Relaxed structures: amorphous Fe60Co27Ta7B6

A learned potential made each cell by melting and quenching, and DFT then relaxed it at 0 K.

A cell of the glass, with its volume free (6 B, 27 Co, 60 Fe and 7 Ta atoms), relaxed in r2SCAN:
100
Lattice="10.5552 0 0 0 10.5552 0 0 0 10.5552" pbc="T T T"
Co 2.747 0.172 0.081
Co 7.419 4.202 0.085
Fe 8.565 8.997 0.065
Co 0.544 9.996 0.073
Fe 0.33 1.845 0.187
Fe 0.553 5.817 0.421
Fe 9.778 3.97 0.773
Co 8.426 2.071 1.005
Fe 4.597 1.374 1.123
Fe 6.261 7.977 1.232
Fe 4.008 4.61 1.316
Ta 8.67 6.383 1.262
Fe 6.889 10.535 1.278
Co 1.621 3.852 1.444
B 2.345 5.836 1.356
Fe 10.374 8.257 1.542
Fe 6.178 5.432 1.605
Co 3.96 7.222 1.628
Fe 9.807 0.146 1.956
Fe 6.314 2.807 1.993
Fe 2 1.289 2.055
Co 1.925 9.454 2.099
B 3.316 2.93 2.262
Co 4.225 9.898 2.252
Co 10.335 2.497 2.542
Co 1.457 7.131 2.569
Fe 8.218 8.905 2.606
Fe 8.215 4.086 2.76
Ta 0.073 5.03 3.133
Co 8.272 1.525 3.245
Co 7.371 6.744 3.368
Fe 4.731 4.025 3.494
Fe 2.725 5.325 3.467
Fe 5.901 8.694 3.547
Fe 6.268 0.538 3.654
Fe 5.009 6.409 3.671
Co 9.617 7.313 3.733
Fe 4.135 1.723 3.779
B 6.619 5.007 3.775
Fe 3.16 8.151 3.801
Fe 1.738 2.893 3.878
Fe 0.544 9.075 4.01
Fe 2.212 0.225 4.367
Fe 10.507 1.001 4.407
Co 8.787 9.767 4.659
Ta 6.643 3.004 4.833
Fe 9.582 3.107 4.896
Fe 4.351 10.04 4.862
Fe 1.137 6.846 5.04
Ta 8.702 5.426 5.439
Fe 1.002 4.577 5.511
Fe 7.528 7.741 5.475
Fe 8.142 1.165 5.633
Co 3.361 6.195 5.629
Ta 3.647 3.573 5.721
Fe 5.915 5.507 5.828
Co 4.941 7.909 5.762
Fe 6.535 9.822 5.934
Co 5.311 1.251 6.069
Co 10 8.19 6.054
Fe 2.549 8.898 6.068
Fe 1.251 2.379 6.341
Co 0.671 10.341 6.42
Co 3.07 0.905 6.662
B 10.093 3.744 6.932
Fe 7.998 3.457 6.974
Fe 8.477 9.782 7.21
Fe 9.809 1.529 7.317
Co 10.362 5.792 7.345
Fe 2.146 5.23 7.435
Fe 5.521 3.096 7.483
Fe 4.729 9.763 7.488
Fe 1.08 7.757 7.636
Co 4.52 5.184 7.845
Fe 8.606 7.441 7.784
Co 6.124 7.587 7.759
Fe 7.13 1.229 7.85
Ta 3.574 7.446 8.098
Fe 3.083 3.088 8.175
Fe 6.837 5.258 8.239
Fe 2.442 9.81 8.442
Fe 10.371 9.6 8.51
Co 1.337 1.318 8.652
B 6.997 3.27 8.836
Fe 4.334 1.12 8.981
B 1.076 6.156 9.032
Fe 0.786 3.831 9.07
Fe 6.734 9.617 9.096
Fe 8.968 2.863 9.177
Fe 9.218 5.281 9.269
Co 10.097 7.493 9.637
Co 8.888 0.558 9.702
Fe 7.304 7.042 9.809
Fe 5.097 3.716 9.909
Co 2.799 5.206 9.894
Fe 6.548 1.706 10.127
Fe 4.992 6.366 10.052
Fe 4.592 9.257 10.259
Fe 2.821 2.629 10.49
Ta 2.081 7.889 10.483

A cell of the glass, with its volume free (6 B, 27 Co, 60 Fe and 7 Ta atoms), relaxed in r2SCAN:
100
Lattice="10.5542 0 0 0 10.5542 0 0 0 10.5542" pbc="T T T"
Co 0.753 7.147 0.047
Fe 2.541 3.295 0.078
Fe 0.609 4.686 0.402
Fe 7.021 4.796 0.41
Fe 2.866 5.981 0.54
Fe 3.225 8.472 0.704
Fe 9.115 3.235 0.789
Fe 2.364 0.596 0.929
Fe 5.183 6.619 0.943
Fe 7.333 9.128 1.009
Fe 9.323 5.983 1.235
Co 4.882 10.553 1.231
Ta 6.5 2.356 1.45
Fe 4.639 4.302 1.539
Fe 10.411 0.364 1.74
Co 9.612 8.592 1.654
Fe 7.337 7.043 2.033
Co 1.387 8.984 2.008
Fe 8.022 0.485 2.144
Fe 0.961 2.55 2.074
Co 2.377 4.396 2.244
Fe 3.737 2.066 2.338
Fe 0.962 6.649 2.42
Fe 7.779 4.616 2.616
Fe 3.563 6.777 2.766
Co 5.429 8.384 2.782
Fe 3.376 9.875 2.895
Fe 8.787 2.479 2.977
Co 10.492 4.499 3.084
Co 5.79 5.603 3.178
Fe 5.877 0.361 3.351
Fe 9.274 6.695 3.507
Co 1.398 0.643 3.551
B 9.583 0.484 3.674
Ta 8.038 9.197 3.871
Fe 0.057 8.783 3.966
Fe 6.191 2.784 4.128
Fe 4.128 4.287 4.097
Co 2.148 2.986 4.255
Co 2.049 5.4 4.316
Fe 2.159 7.777 4.437
B 3.953 8.595 4.357
Fe 10.508 2.277 4.54
Fe 3.846 1.101 4.573
Fe 7.021 6.948 4.646
B 0.427 6.621 4.763
Ta 8.574 4.343 4.918
Fe 8.13 1.393 5.004
Fe 4.516 6.762 5.098
Co 5.61 9.084 5.264
Co 2.223 9.953 5.254
Fe 6.108 4.822 5.732
Fe 0.557 4.315 5.849
Fe 9.286 7.414 5.823
Fe 6.034 0.734 5.887
B 2.793 4.027 5.939
Ta 10.137 10.5 5.878
Fe 4.525 2.817 6.034
Fe 1.727 1.882 6.405
B 7.694 5.971 6.412
Co 0.833 8.231 6.375
Fe 7.691 9.228 6.452
Ta 2.254 6.263 6.641
Co 9.64 2.46 6.706
Co 3.517 8.557 6.716
Fe 7.14 2.874 6.79
Co 3.639 0.458 6.875
Fe 6.081 7.227 6.968
Co 4.33 5.165 7.145
Fe 9.092 4.745 7.341
Co 1.623 10.06 7.64
Fe 7.889 0.743 7.724
Fe 5.468 9.604 7.736
B 5.434 3.594 7.795
Co 8.362 7.054 7.954
Fe 5.227 1.533 8.093
Fe 3.221 3.222 8.058
Fe 9.828 9.126 8.097
Co 6.754 5.096 8.247
Fe 0.122 6.358 8.25
Co 10.54 0.985 8.299
Fe 0.749 3.521 8.423
Fe 1.99 7.995 8.743
Ta 4.403 7.069 8.886
Fe 7.413 9.041 8.902
Co 2.27 1.36 9.028
Fe 9.041 2.855 8.96
Fe 2.285 5.333 8.995
Fe 3.616 10.029 9.319
Fe 6.799 2.791 9.414
Co 9.043 5.25 9.631
Fe 4.728 4.493 9.684
Co 6.25 0.395 9.876
Fe 7.024 6.882 9.921
Co 9.215 7.94 10.068
Fe 0.826 9.754 10.142
Ta 8.818 0.44 10.219
Fe 4.411 1.926 10.373
Co 0.429 1.97 10.423
Fe 5.419 8.782 10.383

A cell of the glass, with its volume free (6 B, 27 Co, 60 Fe and 7 Ta atoms), relaxed in r2SCAN:
100
Lattice="10.561 0 0 0 10.561 0 0 0 10.561" pbc="T T T"
Fe 5.735 7.28 0.367
Fe 8.369 4.109 0.471
Co 3.422 8.151 0.501
Co 7.745 8.609 0.478
Co 0.189 3.102 0.618
Fe 1.358 9.166 0.649
Fe 5.428 10.015 0.781
Fe 9.613 9.912 1.061
Fe 10.005 7.5 1.173
Fe 3.834 5.776 1.421
Fe 9.092 1.737 1.512
Fe 4.012 1.84 1.512
Fe 6.456 2.057 1.459
Fe 7.953 6.198 1.522
Fe 1.586 6.524 1.477
Ta 1.341 0.954 1.655
Ta 5.944 4.497 1.851
B 4.736 8.193 1.985
B 6.44 8.431 2.026
Fe 2.287 3.706 2.081
Fe 10.366 4.889 2.067
Co 7.419 10.367 2.169
Fe 3.374 10.053 2.303
Co 8.272 3.698 2.729
Fe 0.736 9.011 2.943
Fe 3.017 7.75 3.041
Co 5.828 6.694 3.055
Fe 5.377 0.671 3.224
Fe 9.615 0.189 3.345
Fe 0.229 2.503 3.253
Ta 8.393 8.263 3.25
Co 10.51 6.768 3.564
Fe 7.713 1.641 3.65
Fe 4.022 4.608 3.703
Co 1.974 5.675 3.739
Co 3.357 1.825 3.819
Fe 5.399 8.978 3.825
Fe 5.768 2.873 3.91
Fe 7.995 5.653 3.932
Fe 1.306 0.523 4.311
Fe 9.977 4.325 4.433
Co 7.29 10.155 4.692
B 7.866 3.406 4.798
Fe 2.007 3.518 4.791
Fe 3.385 9.711 4.944
Fe 4.192 7.099 4.956
Fe 1.557 7.85 5.055
Ta 6.066 4.986 5.303
Co 10.01 9.364 5.341
Co 6.72 7.471 5.441
Ta 9.237 1.424 5.633
Co 9.347 6.76 5.584
B 8.268 8.584 5.56
Fe 5.199 0.799 5.744
Fe 4.32 3.195 5.911
Fe 0.799 5.467 6.001
Fe 2.765 1.517 6.116
Co 0.626 2.61 6.33
Co 3.324 5.331 6.321
Fe 1.479 10.005 6.433
Fe 8.931 4.087 6.486
Co 5.313 9.046 6.497
Fe 6.795 2.554 6.633
Fe 7.513 10.18 6.908
Fe 2.898 7.773 7.104
Fe 5.161 6.757 7.201
Fe 0.479 7.906 7.263
Fe 7.395 5.984 7.381
Co 8.663 8.114 7.447
Fe 3.634 10.302 7.495
Fe 10.075 10.317 7.739
Fe 5.367 4.246 7.87
Co 2.804 3.645 8.003
Fe 9.807 5.969 7.976
Fe 8.482 1.595 8.138
Co 1.54 5.592 8.171
Fe 1.699 1.204 8.277
Fe 4.327 1.944 8.294
Ta 0.137 3.364 8.649
Fe 5.901 0.099 8.712
Fe 8.251 4.169 8.704
Fe 6.551 8.121 8.652
Co 1.719 9.444 8.846
Fe 4.265 8.622 9.015
Co 8.258 9.75 9.124
Ta 3.873 5.994 9.221
Fe 6.573 2.68 9.413
Fe 10.06 8.374 9.494
Co 8.201 6.672 9.701
Fe 1.568 7.232 9.671
Co 10.412 0.88 9.886
Fe 6.302 5.235 9.868
B 8.944 2.415 10.004
Fe 3.353 0.202 10.113
Co 2.276 2.352 10.238
B 5.197 1.39 10.322
Co 4.391 3.549 10.322
Co 10.244 5.563 10.286
Fe 1.96 4.665 10.392
Co 7.576 0.798 10.458

A cell of the glass, with its volume free (6 B, 27 Co, 60 Fe and 7 Ta atoms), relaxed in r2SCAN:
100
Lattice="10.5411 0 0 0 10.5411 0 0 0 10.5411" pbc="T T T"
Co 7.399 9.183 0.075
Fe 6.1 6.789 0.268
Ta 9.936 5.126 0.423
Fe 0.637 2.096 0.523
Co 2.099 4.383 0.458
B 3.572 10.334 0.505
B 9.318 9.21 0.624
Fe 3.41 1.927 0.867
Fe 8.437 7.162 0.913
Fe 7.091 4.652 0.994
Co 8.727 2.678 1.065
Fe 4.477 4.366 1.067
Co 0.456 8.04 1.12
Fe 6.143 2.374 1.379
Co 1.777 10.333 1.383
Co 5.318 0.045 1.474
Fe 3.595 8.464 1.588
Fe 10.157 0.255 1.844
Fe 7.725 0.365 1.882
Fe 2.14 6.315 1.864
Co 6.432 8.403 2.145
B 8.879 4.365 2.35
Fe 4.87 6.521 2.268
Fe 0.628 4.218 2.398
Fe 1.783 2.051 2.704
Fe 10.16 6.437 2.756
Fe 7.569 6.068 2.892
Fe 9.857 2.382 3.032
Ta 9.188 8.753 3.021
Fe 3.303 0.161 3.136
Fe 3.001 4.239 3.134
Fe 1.697 8.456 3.138
Fe 4.46 2.291 3.15
Fe 7.443 3.055 3.316
Fe 5.452 4.579 3.469
Co 6.154 0.754 3.707
Fe 4.663 8.878 3.7
Fe 8.592 0.691 4.146
Co 1.399 5.898 4.15
Co 3.643 6.715 4.239
Ta 0.749 0.13 4.284
Fe 9.456 4.743 4.257
Fe 7.05 9.087 4.319
Fe 6.072 6.832 4.606
Fe 0.721 3.316 4.826
B 9.013 2.8 4.858
Fe 8.649 6.878 5.028
Fe 2.726 2.03 5.055
Co 7.196 4.636 5.141
Fe 0.513 7.879 5.19
Co 5.162 3.051 5.267
Fe 2.721 9.303 5.314
Fe 2.858 4.58 5.559
Co 9.282 9.301 5.644
Co 7.322 2.239 5.718
Ta 4.689 0.493 5.76
Fe 9.871 1.285 6.15
Fe 4.95 8.337 6.058
Fe 7.328 0.039 6.204
Fe 0.619 5.58 6.272
Co 4.883 5.506 6.354
Fe 2.767 7.096 6.43
Co 7.231 8.252 6.581
Ta 9.1 4.008 6.92
Fe 0.769 9.815 6.907
Co 7.076 6.051 7.004
Fe 1.251 3.205 7.137
Co 2.39 0.974 7.188
Fe 9.312 7.007 7.308
Fe 6.538 3.784 7.401
Ta 3.959 3.103 7.481
Fe 5.978 1.551 7.735
Co 3.354 9.262 7.806
Fe 8.267 1.595 7.977
Fe 0.967 7.68 7.961
Fe 2.649 5.343 8.11
Fe 6.017 9.66 8.094
Fe 4.928 7.222 8.185
Ta 8.926 9.662 8.202
Fe 0.196 1.263 8.396
Fe 0.222 5.245 8.561
B 2.917 7.336 8.618
Co 7.203 7.596 8.893
Fe 5.574 5.1 9.11
Fe 8.138 5.47 9.126
Fe 4.33 0.619 9.21
Fe 2.204 2.793 9.286
Co 9.923 3.181 9.326
Co 2.116 0.491 9.551
Fe 7.545 3.159 9.605
B 3.69 4.333 9.626
Co 9.728 7.556 9.584
Co 5.18 2.854 9.762
Co 0.259 9.776 9.911
Fe 6.679 0.763 9.986
Fe 2.486 8.784 10.023
Co 1.45 6.645 10.055
Fe 9.061 0.82 10.241
Fe 5.016 8.912 10.162
Co 3.75 6.38 10.325
